Relaxed structures: I-42d MgSiAs2(100) on I-42d CuInSe2(103)

2 cells of MgSiAs2(100) on 2 of CuInSe2(103), with [010] along [010]; the film is strained by −1.9% and −2.1% in the plane and +1.9% along its normal. The learned potential PET-MAD placed the film on the substrate, for up to three pairs of terminations. DFT then relaxed up to 6 Å on each side of the interface, with the rest of the substrate held and the rest of the film rigid, and the same atoms of each slab alone.

The interface (As64Cu28In28Mg32Se56Si32), relaxed in r2SCAN+rVV10:
240
Lattice="5.7861 0 0 0 20.8847 0 0 0 60.48" pbc="T T F"
Se 4.511 4.413 6.786
Se 1.618 14.855 6.786
Se 4.524 0.731 7.581
Se 1.631 11.174 7.581
Cu 2.993 5.796 7.651
Cu 0.1 16.239 7.651
Cu 3.322 2.751 7.997
Cu 0.429 13.194 7.997
In 0.45 9.316 8.726
In 3.343 19.758 8.726
Se 1.503 6.925 8.902
Se 4.396 17.367 8.902
In 5.68 4.821 9.024
In 2.787 15.263 9.024
Se 1.427 2.701 9.429
Se 4.32 13.143 9.429
Cu 5.545 0.83 9.735
Cu 2.652 11.273 9.735
Se 4.167 9.345 10.294
Se 1.274 19.787 10.294
Cu 2.996 7.281 10.785
Cu 0.103 17.723 10.785
Se 4.365 5.368 11.238
Se 1.472 15.81 11.238
In 2.863 3.25 11.522
In 5.756 13.693 11.522
Se 4.518 1.246 11.908
Se 1.625 11.688 11.908
In 0 9.687 12.344
In 2.893 20.129 12.344
Se 1.446 7.532 12.649
Se 4.34 17.974 12.649
Cu 0 5.668 13.148
Cu 2.893 16.11 13.148
Se 1.272 3.658 13.55
Se 4.165 14.1 13.55
Cu 0 1.649 13.953
Cu 2.893 12.091 13.953
Se 4.34 10.227 14.452
Se 1.446 20.669 14.452
In 2.893 8.072 14.757
In 0 18.514 14.757
Se 4.514 6.063 15.159
Se 1.621 16.505 15.159
In 2.893 4.053 15.561
In 0 14.495 15.561
Se 4.34 1.898 15.866
Se 1.446 12.341 15.866
Cu 2.893 0.034 16.366
Cu 0 10.477 16.366
Se 1.272 8.467 16.768
Se 4.165 18.909 16.768
Cu 0 6.458 17.17
Cu 2.893 16.9 17.17
Se 1.446 4.593 17.669
Se 4.34 15.036 17.669
In 0 2.439 17.974
In 2.893 12.881 17.974
Se 1.621 0.429 18.377
Se 4.514 10.872 18.377
In 2.893 8.862 18.779
In 0 19.305 18.779
Se 4.34 6.707 19.084
Se 1.446 17.15 19.084
Cu 2.893 4.843 19.583
Cu 0 15.286 19.583
Se 4.165 2.834 19.985
Se 1.272 13.276 19.985
Cu 2.893 0.824 20.387
Cu 0 11.267 20.387
Se 1.446 9.402 20.887
Se 4.34 19.845 20.887
In 0 7.248 21.192
In 2.893 17.69 21.192
Se 1.621 5.238 21.594
Se 4.514 15.681 21.594
In 0 3.229 21.996
In 2.893 13.671 21.996
Se 1.446 1.074 22.301
Se 4.34 11.517 22.301
Cu 2.893 9.652 22.8
Cu 0 20.095 22.8
Se 4.165 7.643 23.203
Se 1.272 18.085 23.203
Cu 2.892 5.645 23.602
Cu 0.009 16.08 23.614
Se 4.295 3.752 24.036
Se 1.429 14.187 24.128
In 2.889 1.56 24.434
In 5.689 12.068 24.501
Se 1.658 10.154 24.778
Se 4.489 20.434 24.817
In 0.134 8.082 25.073
In 2.797 18.477 25.321
Se 1.518 5.93 25.532
Se 4.307 16.316 25.495
Cu 0.104 3.995 25.794
Cu 2.942 14.416 26.016
Se 1.195 1.958 26.356
Se 4.115 12.388 26.612
Cu 2.792 10.336 26.886
Cu 5.64 20.868 26.935
Se 4.5 8.697 27.077
Se 1.337 19.012 27.389
In 3.19 6.498 27.49
In 5.623 16.885 27.705
Se 4.667 4.415 27.763
Se 1.399 14.693 27.859
In 2.852 2.661 28.291
Se 4.023 0.388 28.683
In 5.699 12.442 28.739
Se 1.4 10.203 28.915
As 4.136 17.813 29.583
As 1.492 4.363 29.831
As 3.623 7.425 29.938
As 2.465 14.262 30.016
Mg 0.328 8.172 30.504
Mg 2.864 10.151 31.026
Si 3.483 16.167 31.038
Mg 0.314 18.603 31.046
Mg 3.862 0.981 31.11
Si 0.466 13.443 31.118
Si 0.14 2.93 31.154
Si 3.063 5.532 31.22
As 4.807 14.767 32.389
As 1.638 1.667 32.471
As 4.634 4.366 32.472
As 1.665 11.987 32.523
As 2.072 17.389 32.502
As 1.778 7.007 32.555
As 4.783 9.451 32.669
As 4.772 20.053 32.777
Si 3.241 8.217 33.994
Mg 3.247 13.43 34.024
Si 3.29 18.713 34.022
Si 0.442 0.428 34.082
Mg 3.198 2.989 34.096
Mg 0.329 5.618 34.142
Si 0.334 10.818 34.053
Mg 0.429 16.128 34.08
As 1.828 9.541 35.321
As 1.849 19.971 35.349
As 4.905 1.724 35.554
As 4.508 6.942 35.555
As 4.905 12.166 35.554
As 4.508 17.384 35.555
As 1.811 4.333 35.779
As 1.811 14.775 35.779
Mg 3.26 0.406 37.058
Si 0.367 3.019 37.061
Si 3.258 5.645 37.058
Mg 0.365 8.261 37.059
Mg 3.26 10.848 37.058
Si 0.367 13.461 37.061
Si 3.258 16.088 37.058
Mg 0.365 18.703 37.059
As 4.706 4.334 38.336
As 4.706 14.776 38.336
As 1.615 1.721 38.562
As 2.012 6.945 38.562
As 1.615 12.163 38.562
As 2.012 17.388 38.562
As 4.704 9.554 38.786
As 4.704 19.997 38.786
Si 0.365 0.424 40.066
Mg 3.258 3.04 40.066
Mg 0.367 5.627 40.065
Si 3.26 8.24 40.068
Si 0.365 10.866 40.066
Mg 3.258 13.482 40.066
Mg 0.367 16.07 40.065
Si 3.26 18.683 40.068
As 1.813 9.555 41.344
As 1.813 19.997 41.344
As 4.905 1.724 41.569
As 4.508 6.942 41.569
As 4.905 12.166 41.569
As 4.508 17.384 41.569
As 1.811 4.333 41.794
As 1.811 14.775 41.794
Mg 3.26 0.406 43.072
Si 0.367 3.019 43.075
Si 3.258 5.645 43.073
Mg 0.365 8.261 43.073
Mg 3.26 10.848 43.072
Si 0.367 13.461 43.075
Si 3.258 16.088 43.073
Mg 0.365 18.703 43.073
As 4.706 4.334 44.351
As 4.706 14.776 44.351
As 1.615 1.721 44.577
As 2.012 6.945 44.576
As 1.615 12.163 44.577
As 2.012 17.388 44.576
As 4.704 9.554 44.801
As 4.704 19.997 44.801
Si 0.365 0.424 46.08
Mg 3.258 3.04 46.081
Mg 0.367 5.627 46.079
Si 3.26 8.24 46.083
Si 0.365 10.866 46.08
Mg 3.258 13.482 46.081
Mg 0.367 16.07 46.079
Si 3.26 18.683 46.083
As 1.813 9.555 47.358
As 1.813 19.997 47.358
As 4.905 1.724 47.583
As 4.508 6.942 47.584
As 4.905 12.166 47.583
As 4.508 17.384 47.584
As 1.811 4.333 47.808
As 1.811 14.775 47.808
Mg 0.534 8.115 48.971
Mg 0.534 18.558 48.971
Mg 3.206 0.439 49.109
Si 0.377 3.034 49.099
Si 3.226 5.639 49.112
Mg 3.206 10.881 49.109
Si 0.377 13.476 49.099
Si 3.226 16.081 49.112
As 4.72 4.364 50.407
As 4.72 14.807 50.407
As 4.904 9.489 50.54
As 4.904 19.931 50.54
As 1.528 1.795 50.714
As 2.107 6.958 50.711
As 1.528 12.237 50.714
As 2.107 17.4 50.711
Mg 5.582 6.45 51.75
Mg 5.582 16.892 51.75
Mg 3.67 2.497 51.886
Mg 3.67 12.94 51.886
Si 0.389 0.226 52.114
Si 3.648 8.191 52.054
Si 0.389 10.668 52.114
Si 3.648 18.634 52.054
As 2.421 9.72 53.44
As 2.421 20.163 53.44
As 4.421 0.853 53.72
As 4.421 11.296 53.72
